Relaxed crystal structures

CsNd2Ag3Te5 (Cmcm), relaxed in r2SCAN+rVV10:
{"group": "Cmcm", "cell": {"a": 4.612, "b": 16.144, "c": 18.847}, "sites": [["Cs", "4c", 0, 0.0583, 0.25], ["Ag", "4c", 0, 0.34, 0.25], ["Ag", "8f", 0, 0.4146, 0.5277], ["Nd", "8f", 0, 0.1909, 0.5935], ["Te", "4c", 0, 0.7443, 0.25], ["Te", "8f", 0, 0.1714, 0.0731], ["Te", "8f", 0, 0.4411, 0.1209]]}

KSmTe2 (R-3m), relaxed in r2SCAN+rVV10:
{"group": "R-3m", "cell": {"a": 4.53, "c": 24.323}, "sites": [["K", "3a", 0, 0, 0], ["Sm", "3b", 0, 0, 0.5], ["Te", "6c", 0, 0, 0.2386]]}
